Relaxed structures: amorphous Hf54Zr26Al15La5 oxide

A learned potential made each cell by melting and quenching, and DFT then relaxed it at 0 K.

A cell of the glass, with its volume free (Al5Hf19LaO65Zr9), relaxed in r2SCAN+rVV10:
99
Lattice="10.6215 0 0 0 10.6215 0 0 0 10.6215" pbc="T T T"
Hf 4.377 8.382 0.022
O 7.602 3.724 0.143
O 8.625 0.98 0.205
Al 2.151 5.806 0.202
Hf 7.029 5.874 0.181
Zr 8.1 9.511 0.21
O 10.55 2.787 0.266
O 4.466 1.421 0.788
O 1.458 0.586 0.92
O 8.169 7.444 0.915
Zr 5.653 3.149 0.986
O 5.177 6.803 1.003
O 3.181 4.722 1.107
O 9.922 9.663 1.178
Hf 10.2 1.135 1.525
O 0.806 5.787 1.634
O 4.153 9.423 1.732
Hf 10.098 7.411 1.843
O 6.777 1.829 1.99
O 6.406 4.917 2.038
O 1.31 8.449 2
O 7.107 9.763 2.036
Hf 5.46 0.282 2.344
O 9.246 2.881 2.523
Hf 4.309 5.481 2.535
O 4.538 3.275 2.778
Zr 0.116 4.208 2.763
O 9.235 5.714 2.954
O 1.074 2.157 3.094
Hf 2.768 9.005 3.151
O 9.185 0.584 3.424
Al 7.892 1.981 3.403
O 3.615 7.169 3.417
O 9.502 8.381 3.531
O 3.762 0.494 3.558
Zr 3.057 2.559 3.94
Hf 7.413 5.254 3.855
O 2.658 4.594 3.998
Hf 7.756 9.444 3.98
O 5.666 9.164 4.228
O 6.647 0.754 4.26
O 5.432 5.546 4.347
O 7.376 7.325 4.308
O 1.365 9.958 4.333
O 7.454 3.345 4.467
Hf 0.225 0.957 4.763
O 0.21 4.39 4.761
Hf 5.095 7.347 5.101
O 3.516 8.858 5.223
O 0.854 7.293 5.343
Hf 9.395 7.332 5.317
Hf 4.656 10.585 5.44
O 4.29 2.02 5.571
O 1.666 2.128 5.599
Hf 1.903 5.428 5.722
O 8.533 5.455 5.697
O 8.683 9.319 5.832
O 9.367 1.847 5.868
Zr 1.755 9.085 6.289
La 6.651 2.354 6.548
Hf 9.834 3.737 6.484
O 3.454 6.623 6.477
O 0.391 10.496 6.532
O 6.346 7.495 6.686
O 3.095 0.014 6.866
O 5.984 10.441 6.921
O 2.824 4.026 6.99
O 5.95 4.774 7.007
O 0.438 5.254 7.141
Hf 2.922 1.993 7.279
O 9.207 7.239 7.354
Hf 7.545 5.901 7.624
Zr 9.28 10.459 7.641
O 8.22 3.856 7.702
O 1.46 7.88 8.016
O 4.727 2.45 8.098
O 10.546 2.84 8.24
Al 3.079 7.168 8.181
Hf 6.215 8.884 8.168
O 8.058 1.316 8.252
Zr 4.503 4.464 8.285
O 4.305 8.33 8.516
Hf 10.467 6.471 8.767
O 8.135 9.191 8.778
O 6.463 6.844 9.118
O 10.585 10.227 9.118
O 3.248 5.761 9.154
O 2.402 2.228 9.383
O 8.713 5.661 9.387
Zr 8.784 2.683 9.59
Al 0.991 3.272 9.569
O 0.954 5.008 9.752
O 3.018 10.017 9.973
O 5.452 4.451 10.054
O 6.049 9.486 10.185
O 10.515 7.613 10.384
Zr 1.139 9.292 10.503
Al 2.934 1.009 10.614
O 2.508 7.557 10.584

A cell of the glass, with its volume free (Al6Hf18La2O66Zr9), relaxed in r2SCAN+rVV10:
101
Lattice="10.6481 0 0 0 10.6481 0 0 0 10.6481" pbc="T T T"
Hf 8.559 10.601 0.036
O 9.011 8.562 0.11
La 2.369 10.407 0.142
O 4.144 1.87 0.345
O 7.772 4.765 0.268
O 6.763 0.919 0.805
O 0.183 3.939 0.806
Al 9.446 5.122 0.781
O 5.334 9.324 0.946
O 9.938 1.037 1.049
Al 6.408 5.859 0.967
Hf 7.216 2.932 1.14
O 1.673 1.839 1.231
O 5.661 4.237 1.38
O 3.082 4.412 1.461
Al 3.208 2.616 1.603
O 10.376 6.399 1.569
O 7.704 6.72 1.914
Hf 9.35 8.086 2.011
O 8.109 9.923 2.15
Hf 1.354 5.351 2.229
Zr 4.029 8.136 2.173
Al 6.323 10.188 2.182
O 8.921 3.751 2.307
O 5.158 6.395 2.337
O 2.801 9.807 2.355
Hf 10.636 2.299 2.455
O 2.416 6.965 2.516
O 10.639 9.448 2.834
Al 4.665 4.683 2.863
O 6.838 2.449 2.995
O 4.139 2.766 3.123
O 6 8.639 3.231
O 1.251 3.661 3.262
O 5.498 0.326 3.595
Hf 6.847 6.784 3.826
O 9.386 1.592 3.93
O 6.145 4.85 4.01
O 8.744 8.06 4.024
O 1.44 1.454 4.12
Al 5.526 2.01 4.133
Zr 1.744 9.882 4.136
O 3.387 4.974 4.199
O 0.649 5.925 4.2
Zr 9.045 10.205 4.21
Zr 8.034 3.722 4.314
O 3.728 8.156 4.329
Hf 2.648 3.09 4.716
O 8.379 5.769 4.764
Hf 2.443 6.695 4.882
Hf 5.267 9.465 5.043
O 1.079 8.19 5.095
O 0.062 10.397 5.334
O 3.404 10.421 5.281
O 6.733 2.549 5.414
Hf 9.958 6.932 5.426
O 7.409 10.035 5.358
O 4.304 2.283 5.625
O 9.505 3.576 5.605
O 6.011 7.443 5.616
Zr 10.585 1.961 5.835
O 1.501 3.637 6.213
O 2.17 6.339 6.832
O 9.494 8.496 6.799
O 9.277 0.881 6.907
O 5.438 10.222 6.915
O 1.49 1.119 6.993
Hf 5.7 3.08 7.069
Zr 3.426 0.427 7.219
O 10.109 6.084 7.26
Zr 5.968 6.433 7.345
O 7.193 4.654 7.41
Hf 7.571 10.472 7.383
O 4.674 4.825 7.503
O 2.26 9.423 7.609
Zr 0.24 10.06 7.601
Hf 0.985 4.754 7.848
O 6.89 1.621 7.949
O 4.472 7.648 8.043
O 4.292 2.107 8.214
O 10.091 3.404 8.329
O 7.21 7.681 8.392
Zr 2.444 7.572 8.6
Hf 9.306 7.589 8.731
O 9.059 9.928 8.766
Hf 8.241 4.015 8.979
O 0.533 8.307 8.978
O 1.838 3.278 9.14
O 4.156 10.368 9.214
O 1.989 5.774 9.33
O 0.618 0.512 9.412
O 6.74 10.121 9.415
Hf 5.548 1.201 9.635
O 6.237 3.233 9.67
O 9.46 5.712 9.652
Hf 5.373 8.537 9.672
La 3.936 4.303 9.773
Hf 0.26 2.395 9.974
O 8.669 2.336 10.131
O 5.634 6.542 10.213
O 3.334 8.148 10.474

A cell of the glass, with its volume free (Al4Hf19La2O65Zr9), relaxed in r2SCAN+rVV10:
99
Lattice="10.772 0 0 0 10.772 0 0 0 10.772" pbc="T T T"
Al 1.199 0.972 0.097
O 8.123 8.496 0.114
Hf 5.513 4.921 0.295
Hf 9.929 3.376 0.578
O 0.795 10.072 0.615
Hf 7.239 0.362 0.664
O 0.833 4.734 0.675
O 4.144 9.052 0.844
O 8.438 2.009 0.882
O 9.073 5.151 0.898
O 3.691 4.181 1.005
O 5.504 1.406 1.118
O 2.674 0.889 1.181
Hf 10.756 6.566 1.229
O 2.048 7.247 1.21
O 5.494 6.782 1.29
O 9.026 10.279 1.524
O 0.246 1.772 1.593
O 6.524 9.206 1.819
O 6.482 4.207 1.914
Al 8.249 8.694 2.062
O 8.995 7.099 2.332
Zr 1.623 10.384 2.532
Hf 9.28 1.308 2.697
Hf 4.764 8.186 2.715
O 0.477 8.495 2.701
O 7.263 0.881 2.834
O 9.219 3.372 2.848
La 2.052 3.531 2.753
Hf 8.081 5.238 2.796
Zr 5.831 2.49 2.898
O 0.83 5.794 2.984
Al 1.993 7.363 3.146
O 2.953 9.103 3.23
O 3.669 6.662 3.468
O 4.121 3.097 3.675
O 10.66 10.771 3.655
O 6.735 6.411 3.92
O 8.4 9.099 3.88
O 2.032 1.234 4.104
O 6.874 3.583 4.358
O 5.802 8.902 4.383
O 5.274 1.009 4.505
O 9.166 5.294 4.547
Zr 10.448 8.782 4.624
Zr 6.867 10.597 4.591
O 8.813 1.325 4.777
O 1.161 7.422 4.84
O 2.24 4.535 4.861
La 4.651 5.068 5.024
Zr 0.479 5.417 5.021
O 10.771 3.205 5.075
Hf 8.684 3.401 5.236
Hf 7.367 7.717 5.3
Zr 0.219 1.186 5.381
Hf 3.556 1.495 5.495
O 9.347 7.676 6.012
O 0.475 9.974 6.082
O 7.53 9.842 6.315
O 4.299 2.98 6.544
O 3.542 10.611 6.571
O 6.184 7.244 6.733
O 1.634 1.559 6.847
O 3.563 6.025 6.927
O 8.786 4.051 7.027
O 0.56 5.986 6.982
O 9.775 1.467 7.148
O 6.248 4.687 7.513
O 6.759 1.59 7.702
Al 2.082 5.62 7.715
Zr 1.945 10.293 7.695
Zr 8.261 0.29 7.794
Hf 10.294 7.532 7.907
Hf 5.134 6.346 8.133
O 1.78 3.942 8.183
O 1.458 8.381 8.231
Hf 0.372 2.484 8.334
Zr 5.35 2.902 8.291
O 9.466 9.317 8.345
Hf 8.008 4.708 8.716
O 9.06 6.339 8.746
O 0.565 0.568 9.17
O 4.324 4.7 9.316
O 9.589 3.408 9.382
O 2.142 6.163 9.423
O 4.376 7.751 9.404
O 4.004 1.922 9.455
O 2.864 10.088 9.526
O 6.515 6.298 9.742
O 8.469 0.327 9.79
O 6.658 3.632 9.916
O 5.967 10.225 10.061
Hf 2.454 4.28 10.172
Hf 2.457 8.1 10.189
O 1.198 2.636 10.254
O 0.029 7.762 10.311
Hf 9.797 9.573 10.346
Hf 4.205 0.34 10.657
Hf 6.021 8.198 10.669

A cell of the glass, with its volume free (Al6Hf18La2O66Zr9), relaxed in r2SCAN+rVV10:
101
Lattice="10.8272 0 0 0 10.8272 0 0 0 10.8272" pbc="T T T"
Hf 5.507 4.377 0.333
O 0.176 7.295 0.263
Hf 3.919 7.309 0.312
O 1.284 3.157 0.449
O 9.572 4.449 0.428
O 8.209 8.678 0.6
Hf 6.871 7.338 1.24
Al 5.341 10.431 1.402
O 7.047 10.801 1.426
O 4.917 6.03 1.513
O 7.149 5.311 1.768
O 1.352 5.515 1.841
O 5.148 8.676 1.774
Zr 9.103 10.437 1.782
O 10.804 0.846 1.867
Al 0.741 2.403 1.924
O 2.709 7.91 2.037
O 5.147 3.408 2.162
Hf 0.725 7.457 2.183
Hf 9.016 4.636 2.436
O 9.783 6.465 2.507
O 4.121 0.134 2.561
O 10.255 9.016 2.798
O 2.135 2.304 3.026
O 10.561 3.441 2.968
O 7.483 7.752 3.09
O 7.615 3.406 3.168
Hf 4.114 2.079 3.341
O 8.805 0.637 3.536
Hf 5.899 4.835 3.486
Hf 3.718 8.94 3.472
Al 7.751 1.921 4.047
O 6.055 1.488 4.135
La 0.29 0.548 4.331
O 3.986 4.069 4.281
La 1.512 4.519 4.272
O 5.374 6.706 4.254
Zr 9.409 7.578 4.27
O 8.448 5.617 4.396
O 0.718 7.089 4.383
O 2.16 9.815 4.394
Al 6.582 8.07 4.621
O 5.366 9.427 4.623
O 8.103 8.868 5.072
O 3.277 7.715 5.192
O 3.889 1.645 5.385
O 6.29 4.273 5.411
O 0.68 2.375 5.642
O 8.414 2.638 5.576
O 10.588 9.411 5.603
Zr 5.515 0.302 5.753
Hf 1.515 8.47 5.891
Al 4.675 7.011 5.99
Hf 8.205 4.62 6.067
O 7.443 0.082 6.245
Zr 4.483 3.501 6.281
O 10.376 4.86 6.344
O 6.31 7.55 6.401
O 9.427 7.262 6.485
O 2.24 4.33 6.578
O 4.521 5.499 6.861
Zr 8.848 9.294 6.911
O 5.968 2.244 7.15
Hf 0.494 3.291 7.299
Zr 8.043 1.656 7.383
Al 10.516 6.286 7.405
O 9.602 0.382 7.481
O 1.363 6.917 7.503
O 2.068 9.476 7.619
O 5.154 10.654 7.67
O 7.499 5.456 7.781
O 4.237 7.689 7.926
O 9.191 3.286 8.048
Hf 3.025 5.567 8.242
O 3.849 3.324 8.289
Hf 6.247 7.057 8.471
O 7.515 8.71 8.48
O 10.329 8.993 8.506
O 0.795 1.798 8.732
Hf 3.727 9.716 8.651
O 1.531 4.289 9.02
O 10.179 5.766 9.049
O 3.302 0.853 9.146
O 7.2 0.904 9.063
Zr 5.297 1.7 9.134
Hf 10.582 0.115 9.284
Zr 8.399 4.663 9.527
Hf 1.073 8.231 9.554
Hf 2.472 2.559 9.729
O 4.603 5.648 9.722
O 6.764 3.391 9.918
O 2.265 6.45 10.041
Zr 7.218 9.962 10.133
O 7.197 6.125 10.24
O 2.994 8.842 10.25
O 5.686 8.098 10.26
O 5.253 10.717 10.449
O 0.877 9.957 10.488
O 9.087 0.153 10.552
O 4.276 2.785 10.704
Hf 0.648 5.191 10.781

A cell of the glass, with its volume free (Al5Hf19LaO65Zr9), relaxed in r2SCAN+rVV10:
99
Lattice="10.7152 0 0 0 10.7152 0 0 0 10.7152" pbc="T T T"
Hf 9.561 2.796 0.049
O 2.705 0.942 0.078
O 0.439 6.872 0.145
Hf 4.663 2.288 0.295
O 5.818 4.091 0.25
O 1.899 9.193 0.266
O 8.252 1.516 0.731
O 0.684 2.045 0.948
O 10.278 10.137 0.905
O 4.948 0.477 1.035
Hf 7.17 7.904 0.981
O 6.942 9.901 1.099
Hf 3.112 7.686 1.203
O 5.023 8.414 1.262
O 4.245 5.894 1.404
Hf 1.365 0.138 1.629
Hf 0.318 5.481 1.633
O 9.831 3.796 1.866
Hf 8.599 0.067 2.028
O 7.136 6.255 2.13
O 4.515 2.892 2.195
Zr 5.751 4.647 2.379
O 1.804 6.86 2.422
O 3.076 9.643 2.519
O 8.381 8.619 2.646
Zr 5.104 10.03 2.607
Al 0.426 2.861 2.692
O 1.605 4.357 2.733
O 9.928 1.351 3.02
O 1.796 1.713 3.117
O 9.879 6.153 3.057
O 0.72 9.901 3.368
O 7.481 0.754 3.573
O 6.994 3.679 3.564
Hf 8.349 7.01 3.792
O 4.835 0.924 3.886
O 4.374 4.642 3.949
O 3.817 7.551 3.882
Zr 3.511 2.51 3.985
Hf 2.608 5.804 4.055
O 6.082 9.409 4.34
Zr 8.496 2.541 4.488
Zr 2.273 8.984 4.48
O 10.62 3.045 4.576
Zr 0.425 0.759 4.713
O 6.625 6.484 4.809
Al 6.277 0.506 4.904
O 2.536 0.402 4.974
O 1.411 7.178 5.111
O 2.272 4.167 5.226
Hf 5.259 7.849 5.399
O 9.369 0.857 5.682
O 9.239 7.109 5.728
O 6.936 1.983 5.767
O 8.377 4.228 5.77
La 5.831 4.348 5.894
O 4.116 2.402 5.95
O 0.683 9.677 5.975
O 3.575 9.059 6.143
O 4.217 6.295 6.333
Hf 0.864 3.649 6.413
O 5.576 0.125 6.559
O 0.876 1.674 6.647
Zr 3.579 0.525 6.654
Al 8.911 5.604 6.659
Hf 0.203 7.911 6.717
O 10.544 5.23 7.211
O 5.922 8.066 7.291
O 9.235 9.316 7.544
Hf 10.145 0.492 7.634
Hf 6.714 1.349 7.799
O 1.95 7.178 7.764
O 7.726 6.093 7.891
O 6.416 3.382 8.046
Zr 3.986 7.306 8.111
O 8.564 1.49 8.203
O 1.823 4.013 8.197
O 2.69 1.03 8.386
Hf 7.696 8.242 8.359
O 10.277 7.294 8.575
O 0.77 9.923 8.827
O 7.005 10.139 8.758
O 4.994 5.68 8.993
Hf 0.962 5.811 9.027
O 3.851 9.309 9.114
O 10.671 1.868 9.217
Hf 6.877 4.794 9.245
O 5.381 1.277 9.383
Al 2.412 10.324 9.508
Hf 1.729 2.571 9.73
O 6.236 7.903 9.864
O 8.572 4.354 10.064
O 2.894 6.55 10.062
Zr 5.563 9.988 10.108
Hf 10.603 8.666 10.194
O 8.631 8.187 10.33
O 3.331 3.655 10.402
O 0.622 4.331 10.456
Al 4.102 5.237 10.476

A cell of the glass, with its volume free (Al6Hf19La2O68Zr9), relaxed in r2SCAN+rVV10:
104
Lattice="10.9286 0 0 0 10.9286 0 0 0 10.9286" pbc="T T T"
O 5.667 5.553 0.149
O 10.283 5.272 0.177
O 4.663 8.208 0.349
O 7.127 2.858 0.432
O 1.842 7.937 0.411
O 9.881 8.634 0.354
Zr 0.873 9.957 0.362
O 7.948 0.188 0.499
Al 9.509 1.148 0.501
O 2.008 3.315 0.617
Zr 3.097 1.472 0.781
O 2.52 10.551 1.294
Zr 5.545 3.997 1.354
O 7.821 4.784 1.539
O 7.358 7.614 1.488
O 10.859 0.447 1.626
O 5 1.64 1.736
O 9.6 2.508 1.725
O 1.717 5.552 1.685
Hf 1.819 7.386 2.338
Zr 9.049 8.8 2.295
Al 2.179 3.922 2.368
O 0.357 8.851 2.437
O 2.179 2.077 2.661
O 3.905 4.238 2.768
Al 7.747 6.105 2.75
La 5.343 8.441 2.78
Hf 8.186 3.07 2.991
O 9.406 6.93 3.026
Zr 0.222 1.857 3.112
O 3.518 7.161 3.239
O 7.337 1.224 3.341
O 6.215 3.517 3.255
O 0.633 3.971 3.372
O 6.062 6.094 3.368
O 7.425 8.932 3.611
O 9.483 10.268 3.701
Hf 5.314 1.712 3.876
O 8.491 4.87 3.959
O 5.186 10.51 3.972
Al 5.036 4.814 4.157
Hf 10.435 5.459 4.188
O 1.048 6.805 4.201
Zr 0.466 9.677 4.332
O 9.597 2.54 4.39
O 2.496 9.255 4.371
O 0.708 0.734 4.828
Hf 7.616 10.589 4.779
O 3.457 1.413 4.967
O 5.053 3.309 5.304
Hf 2.919 7.158 5.271
O 3.963 5.537 5.378
Hf 3.851 10.398 5.519
O 6.345 1.139 5.586
O 4.474 8.385 5.869
O 10.723 8.831 5.894
Al 9.253 2.16 6.058
O 10.001 5.416 6.138
O 8.832 0.49 6.194
O 1.699 4.286 6.228
Hf 3.218 3.058 6.273
O 7.04 9.522 6.483
Al 0.948 0.828 6.573
O 7.872 3.16 6.569
O 2.174 10.227 6.767
O 6.957 6.558 6.865
O 1.724 7.071 6.95
O 10.669 2.307 7.059
Hf 6.093 2.146 7.248
Hf 8.121 5.061 7.244
O 4.58 0.589 7.263
Hf 5.895 8.185 7.406
O 2.182 1.723 7.519
Hf 0.567 5.233 7.558
Hf 0.753 8.802 7.639
O 4.489 3.392 7.82
O 0.072 10.882 7.833
La 8.582 10.344 8.325
O 9.908 8.343 8.444
O 4.172 9.081 8.475
O 9.583 5.075 8.584
Hf 3.238 0.014 8.664
O 6.872 1.237 8.846
O 6.945 4.26 8.825
O 5.144 6.792 8.902
Hf 0.293 1.828 9.025
O 1.012 3.817 9.007
O 6.946 8.788 9.138
O 0.804 6.536 9.211
Hf 4.905 4.741 9.32
O 1.864 9.358 9.358
O 3.13 5.693 9.884
Hf 3.33 7.79 9.852
O 1.894 1.004 10.023
Zr 9.905 7.073 10.025
O 10.352 0.198 10.15
O 9.584 2.543 10.074
O 8.066 6.308 10.082
O 4.43 0.451 10.261
Hf 8.51 4.271 10.511
O 4.582 3.212 10.642
Hf 1.351 4.985 10.646
Zr 6.457 7.454 10.556
Zr 6.298 1.125 10.822
